Relaxed structures: amorphous Ge25Sb8Se50Te17

A learned potential made each cell by melting and quenching, and DFT then relaxed it at 0 K.

A cell of the glass, with its volume free (Ge25Sb8Se50Te17), relaxed in r2SCAN+rVV10:
100
Lattice="14.5977 0 0 0 14.5977 0 0 0 14.5977" pbc="T T T"
Se 13.048 1.292 0.021
Se 7.404 3.157 0.191
Ge 3.304 14.174 0.212
Se 0.778 4.34 0.409
Se 3.884 1.829 0.601
Ge 13.143 3.597 0.623
Te 9.937 10.606 0.694
Sb 7.105 11.484 0.837
Se 1.142 13.597 0.814
Sb 1.482 8.324 1.211
Te 12.091 7.392 1.463
Ge 9.011 8.106 1.705
Se 4.573 12.747 1.749
Sb 1.666 2.266 1.878
Se 6.451 9.157 1.883
Ge 11.969 1.205 2.144
Se 9.731 0.387 2.16
Ge 8.181 2.214 2.278
Se 0.205 10.25 2.455
Te 4.516 5.801 2.596
Se 12.35 3.423 2.908
Te 8.875 4.595 3.246
Se 13.459 14.242 3.187
Se 7.842 12.435 3.302
Ge 5.827 13.758 3.505
Se 6.311 1.488 3.676
Se 0.389 6.361 3.699
Te 3.533 8.934 3.769
Sb 13.243 8.409 3.877
Te 2.984 3.594 3.995
Se 11.167 11.669 4.041
Ge 6.644 10.269 4.186
Te 2.276 11.41 4.301
Te 6.518 5.327 4.451
Se 8.683 9.045 4.97
Ge 12.329 13.445 5.099
Te 1.701 1.106 5.245
Ge 1.862 7.463 5.168
Se 11.775 6.318 5.404
Te 4.593 12.541 5.667
Ge 9.86 10.868 5.846
Se 11.116 0.663 5.974
Se 3.552 6.234 6.346
Se 13.978 12.577 6.599
Se 0.327 8.561 6.665
Ge 3.443 0.097 6.821
Se 8.408 12.537 6.761
Se 0.224 4.615 7.028
Ge 13.384 6.681 6.989
Se 5.503 1.246 7.123
Se 9.231 6.211 7.41
Se 11.246 9.825 7.457
Ge 9.877 14.155 7.68
Ge 2.236 5.487 8.133
Te 4.109 9.63 8.118
Ge 12.53 11.66 8.264
Se 11.653 3.217 8.386
Se 0.006 1.188 8.55
Te 6.688 10.182 8.674
Se 8.676 1.232 8.792
Se 3.178 3.466 8.918
Te 2.609 13.239 8.861
Ge 13.935 3.372 9.002
Ge 10.771 5.342 8.998
Te 7.566 7.132 9.127
Se 5.659 5.377 9.161
Se 12.583 6.888 9.21
Ge 6.344 0.536 9.303
Se 11.291 13.322 9.417
Se 14.014 10.469 9.715
Se 1.62 7.06 9.773
Se 6.186 12.627 9.773
Ge 1.205 0.254 10.401
Sb 3.866 8.122 10.485
Te 10.148 9.678 10.834
Ge 2.266 3.636 11.113
Se 14.519 4.263 11.106
Se 9.731 5.062 11.105
Se 6.32 2.519 11.279
Ge 12.661 9.722 11.566
Sb 5.939 5.107 11.73
Sb 8.061 12.603 11.66
Te 2.142 9.936 11.845
Se 14.282 13.742 11.751
Se 2.641 1.478 11.883
Sb 11.378 3.17 11.918
Se 13.326 7.57 12.277
Se 3.447 5.161 12.522
Se 9.927 1.105 12.568
Se 6.931 10.394 12.591
Se 3.617 13.214 12.704
Ge 7.698 1.626 13.033
Ge 9.053 9.335 13.164
Ge 1.253 12.384 13.191
Se 6.822 14.053 13.505
Se 13.001 10.876 13.624
Se 11.517 4.762 13.981
Se 8.621 7.205 13.969
Te 3.462 9.635 14.245
Ge 13.75 8.661 14.381

A cell of the glass, with its volume free (Ge25Sb8Se50Te17), relaxed in r2SCAN+rVV10:
100
Lattice="14.852 0 0 0 14.852 0 0 0 14.852" pbc="T T T"
Se 10.082 5.373 0.463
Te 2.247 14.553 0.455
Se 9.25 1.844 0.624
Te 6.299 13.4 0.935
Te 12.934 8.027 0.974
Se 13.644 11.978 0.973
Te 5.832 10.669 1.092
Te 0.248 1.478 1.323
Se 9.953 10.665 1.267
Ge 10.734 7.066 1.943
Ge 12.258 10.323 1.916
Se 4.49 7.814 2.32
Se 9.12 8.788 2.414
Se 2.686 4.13 2.645
Se 12.529 3.07 2.734
Sb 9.084 0.31 2.777
Ge 3.132 14.022 2.844
Se 11.519 14.356 2.884
Se 5.476 14.207 3.179
Se 2.351 11.769 3.35
Ge 4.269 5.761 3.493
Te 14.706 14.834 3.589
Te 6.593 4.736 3.813
Se 14.412 6.319 3.991
Se 6.832 10.765 4.102
Ge 12.54 4.869 4.233
Se 10.727 6.364 4.191
Se 12.662 10.401 4.221
Se 9.481 2.435 4.365
Se 2.198 0.595 4.473
Ge 1.371 4.898 4.477
Sb 4.689 9.359 4.469
Ge 12.133 1.376 4.573
Sb 10.46 11.823 4.6
Se 3.076 6.163 5.549
Ge 2.141 11.863 5.722
Se 8.027 13.519 5.78
Se 0.802 3.099 5.909
Se 0.023 12.883 6.238
Te 9.459 9.728 6.357
Se 12.021 4.16 6.474
Sb 5.945 4.315 6.533
Te 6.019 7.902 6.521
Se 6.178 1.662 6.56
Ge 8.46 2.214 6.562
Te 1.724 9.498 6.65
Ge 7.093 11.201 6.577
Se 4.064 12.938 6.569
Se 11.645 13.042 6.594
Ge 14.203 4.292 7.344
Se 8.449 4.477 7.265
Ge 9.575 13.777 7.52
Se 0.08 6.507 7.757
Se 1.889 0.81 8.035
Se 9.85 1.182 8.177
Sb 3.801 8.369 8.254
Se 11.168 6.971 8.408
Ge 0.514 13.779 8.405
Sb 10.84 10.643 8.666
Ge 3.847 12.349 8.863
Se 13.239 14.36 9.295
Se 3.228 3.608 9.445
Ge 13.328 7.188 9.393
Se 9.103 12.449 9.428
Se 13.965 3.312 9.485
Se 4.902 10.357 9.517
Ge 1.263 2.332 9.738
Se 14.174 9.396 9.705
Se 5.156 14.157 9.654
Se 1.639 12.229 9.778
Te 9.762 8.328 10.045
Te 5.847 5.974 10.234
Se 1.909 6.979 10.789
Ge 3.522 5.259 11.148
Ge 13.753 0.266 11.51
Te 8.17 1.023 11.724
Se 9.271 5.075 11.847
Se 1.017 1.366 11.873
Te 13.282 6.449 11.929
Ge 5.405 13.508 11.911
Ge 13.739 9.041 12.023
Te 11.893 1.893 12.332
Se 6.953 11.754 12.348
Ge 7.161 5.974 12.5
Se 11.8 10.325 12.584
Se 4.578 8.617 12.739
Se 3.457 12.453 12.802
Se 14.425 13.31 12.84
Se 5.962 0.753 12.937
Ge 2.279 7.996 12.907
Sb 10.244 7.041 13.275
Se 0.746 9.778 13.325
Se 7.78 8.07 13.379
Ge 5.049 10.821 13.498
Ge 9.972 0.595 13.59
Sb 3.381 4.153 13.612
Ge 12.531 12.268 13.771
Se 10.285 13.099 13.905
Te 6.038 4.523 14.368
Te 1.927 6.253 14.772

A cell of the glass, with its volume free (Ge25Sb8Se50Te17), relaxed in r2SCAN+rVV10:
100
Lattice="14.6395 0 0 0 14.6395 0 0 0 14.6395" pbc="T T T"
Ge 11.926 6.661 0.002
Se 1.797 8.4 0.022
Se 4.285 0.949 0.146
Ge 7.505 13.472 0.052
Te 3.598 5.141 0.508
Se 12.847 8.846 0.543
Se 9.703 12.652 0.528
Se 0.507 14.537 0.731
Se 3.126 11.961 1.02
Ge 2.903 2.684 1.061
Se 5.752 9.405 1.193
Ge 9.294 5.833 1.265
Sb 8.805 2.208 1.554
Ge 0.238 8.071 1.783
Se 11.536 5.364 1.948
Se 6.586 13.504 2.255
Ge 8.773 12.648 2.712
Te 0.086 5.675 2.852
Se 7.826 6.532 2.929
Te 2.8 6.029 3.03
Se 6.726 2.702 3.14
Se 0.77 9.888 3.247
Se 12.378 12.117 3.228
Se 8.545 10.295 3.257
Se 2.903 2.068 3.352
Sb 5.626 10.663 3.781
Te 0.474 2.57 3.875
Ge 7.849 4.518 4.212
Se 5.375 8.149 4.34
Se 1.499 13.532 4.29
Se 9.459 14.259 4.286
Ge 13.422 10.321 4.421
Se 10.112 3.781 4.488
Se 11.855 8.536 4.54
Ge 11.344 13.084 5.118
Ge 9.933 9.805 5.236
Se 3.199 10.745 5.92
Se 12.788 0.069 6.06
Ge 0.038 13.242 6.135
Ge 3.023 13.155 6.095
Se 6.678 5.126 6.206
Ge 6.653 7.543 6.226
Te 5.306 14.434 6.272
Se 13.29 4.373 6.38
Te 6.843 11.747 6.415
Se 8.988 8.049 6.53
Se 4.052 2.27 6.597
Se 14.11 10.978 6.595
Sb 0.946 3.061 6.656
Se 10.496 11.557 6.73
Te 2.516 5.461 6.811
Te 0.577 7.362 6.829
Sb 10.536 2.762 6.917
Te 7.875 1.726 7.065
Ge 4.875 10.593 7.628
Se 1.544 13.783 7.878
Te 10.23 5.168 8.333
Te 5.187 8.123 8.34
Ge 12.823 5.042 8.615
Ge 4.295 2.666 8.945
Se 14.017 7.08 9.05
Se 5.68 4.641 9.204
Se 4.579 12.113 9.41
Te 11.387 14.317 9.372
Ge 7.637 1.115 9.583
Se 2.034 2.61 9.735
Se 12.278 10.556 9.874
Sb 8.138 7.529 10.142
Se 1.113 10.351 10.088
Se 8.006 13.469 10.135
Se 5.344 0.946 10.153
Se 13.319 3.447 10.306
Se 8.271 10.124 10.42
Te 13.881 14.394 10.499
Se 8.806 2.703 10.919
Se 2.736 6.518 10.907
Ge 13.99 11.809 10.933
Te 10.808 7.357 10.977
Ge 3.007 11.397 11.069
Ge 4.861 5.509 11.267
Ge 10.059 13.355 11.43
Sb 10.522 10.129 11.745
Sb 1.847 4.208 11.792
Te 2.561 13.833 11.847
Ge 11.48 4.168 11.91
Ge 9.838 1.061 12.336
Se 4.308 3.584 12.548
Te 6.663 6.864 12.502
Se 3.952 9.734 12.47
Sb 14.494 8.977 13.011
Se 13.297 5.581 13.121
Se 6.247 12.38 13.058
Se 14.124 11.546 13.295
Se 11.652 2.101 13.388
Se 7.676 1.107 14
Se 9.701 7.494 14.282
Ge 4.836 10.937 14.353
Ge 2.61 13.919 14.457
Te 0.546 2.321 14.619
Se 8.384 4.151 14.551

A cell of the glass, with its volume free (Ge25Sb8Se50Te17), relaxed in r2SCAN+rVV10:
100
Lattice="14.7898 0 0 0 14.7898 0 0 0 14.7898" pbc="T T T"
Te 4.219 11.75 0.21
Se 8.189 11.587 0.344
Te 3.609 4.232 0.489
Sb 14.054 5.494 0.706
Ge 8.069 4.164 0.978
Se 10.813 13.99 1.435
Se 10.519 8.684 1.46
Sb 13.751 1.237 1.828
Ge 10.976 6.358 1.759
Ge 10.006 1.353 1.99
Te 5.757 3.54 2.206
Ge 6.849 14.033 2.263
Se 4.551 0.167 2.514
Ge 6.072 6.45 2.675
Te 1.771 4.459 2.76
Se 9.163 5.179 2.837
Se 12.944 5.957 3.016
Se 3.745 7.38 3.015
Se 1.511 13.002 3.005
Se 11.791 2.385 3.138
Se 8.059 1.274 3.33
Se 7.117 9.27 3.371
Ge 9.516 9.259 3.489
Te 1.059 1.973 3.592
Se 1.057 9.064 3.563
Te 13.583 10.254 3.605
Se 10.289 11.418 4.135
Ge 3.539 13.553 4.079
Se 4.715 11.543 4.498
Ge 0.069 12.22 4.732
Se 6.332 5.904 5.188
Sb 3.44 6.14 5.234
Se 13.269 13.947 5.155
Se 9.842 7.778 5.324
Te 6.758 12.841 5.323
Se 0.322 5.791 5.745
Sb 7.291 8.284 5.782
Te 9.571 2.463 5.898
Ge 1.225 9.143 5.961
Se 3.236 14.749 6.125
Sb 6.841 2.785 6.549
Se 13.247 2.545 6.581
Se 1.286 11.453 6.626
Sb 9.816 10.98 6.659
Te 9.848 13.863 6.721
Se 3.28 8.282 6.802
Te 13.871 7.913 6.874
Ge 5.278 14.017 7.127
Se 2.363 2.952 7.156
Ge 0.219 3.985 7.288
Sb 13.997 0.183 7.416
Se 11.246 5.616 7.619
Te 12.505 10.635 7.577
Ge 9.826 3.734 8.113
Se 6.429 0.896 8.339
Se 7.559 4.396 8.484
Se 4.749 12.22 8.588
Te 3.716 4.454 8.841
Te 11.516 14.37 8.817
Se 9.093 8.361 9.031
Se 14.384 4.406 9.542
Ge 10.748 6.726 9.645
Se 2.854 0.683 9.808
Ge 12.092 10.088 10.132
Te 10.745 2.66 10.274
Ge 1.646 5.073 10.45
Ge 4.005 13.453 10.452
Se 12.611 7.821 10.673
Ge 9.716 9.854 10.794
Ge 3.897 2.548 10.854
Se 13.978 11.305 10.929
Se 5.29 6.023 11.01
Se 4.731 9.774 10.969
Te 1.427 7.533 11.099
Se 8.195 11.641 11.092
Se 14.774 0.509 11.289
Te 9.708 5.031 11.324
Se 2.355 12.209 11.56
Se 6.038 2.565 11.746
Ge 3.89 7.745 11.843
Se 5.887 13.767 11.799
Se 12.633 0.071 12.224
Se 2.239 3.615 12.244
Se 9.278 8.626 12.77
Ge 13.134 12.585 12.752
Ge 1.419 14.019 12.777
Ge 5.427 4.582 13.07
Ge 7.723 10.409 13.128
Ge 5.263 10.102 13.294
Se 11.387 11.43 13.742
Se 2.971 0.643 13.889
Te 7.576 5.898 13.988
Sb 9.64 13.397 13.998
Ge 4.935 14.028 13.974
Se 4.285 8.093 14.162
Se 0.092 12.852 14.338
Se 11.63 5.81 14.382
Se 6.797 0.425 14.77
Se 9.441 2.515 14.76
Se 14.147 2.966 14.771

A cell of the glass, with its volume free (Ge25Sb8Se50Te17), relaxed in r2SCAN+rVV10:
100
Lattice="14.5663 0 0 0 14.5663 0 0 0 14.5663" pbc="T T T"
Te 3.14 11.203 0.437
Ge 5.404 6.858 1.169
Ge 8.61 8.855 1.214
Se 8.251 2.437 1.325
Se 4.634 4.559 1.501
Se 7.675 6.725 1.732
Se 5.398 14.534 1.74
Ge 7.753 0.096 1.78
Ge 12.058 1.139 1.786
Sb 2.061 6.768 1.79
Se 7.07 10.57 1.942
Se 11.506 13.376 1.982
Se 14.309 1.62 2.345
Te 10.917 8.421 2.262
Se 0.255 8.717 2.255
Ge 1.742 10.635 2.497
Sb 10.629 5.558 2.6
Se 4.127 8.03 2.754
Se 0.655 12.782 2.897
Se 13.188 5.536 3.019
Se 11.037 2.492 3.489
Se 2.916 2.118 3.654
Ge 3.723 4.351 3.74
Ge 13.314 3.28 3.783
Ge 12.944 12.809 3.766
Ge 5.02 1.051 3.858
Se 1.756 5.587 4.141
Te 8.74 14.029 4.173
Se 2.923 10.532 4.49
Se 12.374 10.701 4.644
Sb 7.015 2.79 4.722
Se 9.607 5.944 5.054
Te 8.522 10.177 5.139
Se 4.607 13.799 5.339
Ge 1.674 12.487 5.369
Se 5.27 4.571 5.518
Se 13.175 14.393 5.475
Te 6.09 9.028 5.638
Ge 14.275 10.97 6.127
Ge 6.823 13.955 6.065
Te 14.307 3.055 6.176
Se 0.255 8.644 6.408
Te 10.492 4.19 6.673
Se 3.778 7.402 6.949
Te 13.019 5.261 7.087
Ge 11.484 13.495 7.056
Te 7.28 1.648 7.292
Se 11.574 8.354 7.349
Ge 9.347 9.187 7.383
Se 2.988 1.871 7.652
Ge 5.333 10.629 7.652
Ge 2.144 8.954 7.8
Se 2.969 11.242 7.796
Se 6.89 12.408 7.898
Te 7.778 6.985 8.017
Te 1.227 0.118 8.138
Se 13.312 11.851 8.248
Se 11.56 0.938 8.533
Ge 5.195 7.303 8.926
Ge 11.879 10.032 9.026
Se 9.638 10.842 9.079
Te 13.866 1.733 9.407
Sb 4.34 1.891 9.89
Sb 1.742 5.692 9.857
Se 1.678 8.337 9.991
Te 5.561 9.612 10.061
Se 4.671 5.479 10.177
Se 4.153 13.85 10.267
Se 7.723 3.513 10.523
Se 13.618 5.15 10.65
Te 8.67 7.269 10.633
Te 8.456 14.056 10.683
Sb 9.987 4.752 10.819
Se 2.084 2.607 10.999
Se 12.488 9.067 11.068
Se 12.319 13.081 11.443
Se 1.02 11.384 11.505
Sb 0.283 13.91 11.63
Ge 6.047 13.833 11.685
Ge 8.128 1.725 11.998
Ge 13.328 11.056 12.098
Se 2.098 6.09 12.424
Ge 14.404 5.445 12.828
Se 5.658 11.811 12.91
Se 5.969 1.282 12.961
Se 9.93 4.865 13.472
Sb 2.609 3.004 13.557
Se 5.327 7.686 13.57
Se 8.923 9.72 13.562
Te 2.831 8.767 13.679
Ge 9.55 2.545 13.887
Se 11.619 1.411 14.015
Se 13.032 6.957 14.038
Se 0.173 3.526 14.209
Ge 14.531 8.865 14.245
Se 0.067 14.192 14.218
Te 2.508 0.264 14.372
Se 12.983 10.703 14.406
Ge 7.54 11.487 14.357
Se 8.761 13.537 14.494

A cell of the glass, with its volume free (Ge25Sb8Se50Te17), relaxed in r2SCAN+rVV10:
100
Lattice="14.7732 0 0 0 14.7732 0 0 0 14.7732" pbc="T T T"
Se 5.858 14.727 0.054
Sb 9.029 10.165 0.247
Se 8.736 5.215 0.642
Te 5.641 2.543 0.947
Te 11.187 4.719 1.382
Ge 1.946 5.217 1.482
Te 5.092 5.53 1.522
Se 3.254 10.746 1.536
Se 0.035 8.538 1.679
Se 10.026 8.427 1.912
Se 0.045 12.62 2.029
Te 7.648 7.342 2.252
Se 11.563 14.175 2.319
Se 14.258 4.866 2.36
Ge 1.07 10.583 2.471
Te 2.576 2.885 2.886
Ge 12.566 11.864 2.898
Se 7.916 0.341 3.534
Se 9.452 11.625 3.526
Ge 4.423 4.576 3.816
Se 13.923 1.284 3.961
Ge 9.941 13.929 3.965
Sb 11.668 5.314 4.179
Te 6.309 9.277 4.264
Se 12.602 8.647 4.415
Se 6.369 3.455 4.524
Sb 0.28 3.591 4.454
Se 4.478 14.426 4.672
Te 1.673 9.998 4.914
Se 10.468 3.14 5.033
Se 9.588 6.568 5.241
Ge 8.12 10.834 5.288
Te 3.499 6.399 5.436
Se 12.974 12.277 5.428
Ge 12.17 1.621 5.537
Ge 6.695 14.511 5.478
Ge 13.977 10.211 5.64
Ge 10.889 8.328 6.058
Se 10.765 14.557 6.146
Te 6.008 6.886 6.387
Se 1.25 13.948 6.636
Ge 3.344 0.305 6.673
Ge 5.603 3.049 6.726
Se 7.25 12.545 6.705
Se 3.226 2.667 6.839
Se 13.651 5.888 6.884
Se 9.562 10.015 7.019
Se 6.974 1.212 7.362
Se 13.477 2.058 7.539
Ge 12.486 7.799 7.852
Se 3.3 10.679 7.896
Se 14.01 9.622 7.986
Se 6.001 4.826 8.185
Ge 12.805 4.189 8.314
Se 10.447 4.378 8.383
Ge 2.313 12.776 8.442
Se 4.206 14.225 8.709
Te 1.38 7.382 9.057
Se 8.276 7.091 9.449
Te 6.609 10.464 9.729
Te 8.968 14.107 9.762
Ge 10.291 6.053 10.037
Se 12.05 7.642 10.177
Sb 2.77 9.588 10.199
Se 10.546 12.123 10.208
Sb 13.688 14.021 10.208
Se 14.001 4.626 10.313
Te 3.096 5.622 10.337
Te 5.127 8.079 10.251
Se 0.957 12.302 10.321
Se 11.524 1.575 10.74
Sb 8.859 9.255 10.825
Se 0.581 1.075 10.918
Ge 13.586 2.578 11.401
Ge 8.022 3.708 11.478
Se 5.008 13.01 11.569
Se 4.255 1.753 11.794
Sb 7.556 0.183 12.159
Se 10.082 5.036 12.165
Se 6.067 5.08 12.575
Ge 11.009 12.287 12.553
Ge 2.138 6.122 12.71
Se 13.116 13.43 12.758
Se 14.645 6.822 13.041
Te 4.898 11.013 13.134
Ge 4.179 14.582 13.179
Sb 11.297 1.162 13.319
Te 7.68 8.289 13.294
Se 0.665 10.663 13.279
Se 8.715 2.272 13.448
Ge 4.712 3.383 13.457
Se 13.219 2.891 13.727
Se 11.35 10.258 13.744
Te 8.944 13.22 13.824
Se 2.327 4.011 13.921
Se 3.211 7.822 14.007
Ge 10.067 6.889 14.123
Se 2.084 13.976 14.096
Ge 2.625 11.659 14.22
Ge 0.939 8.55 14.291
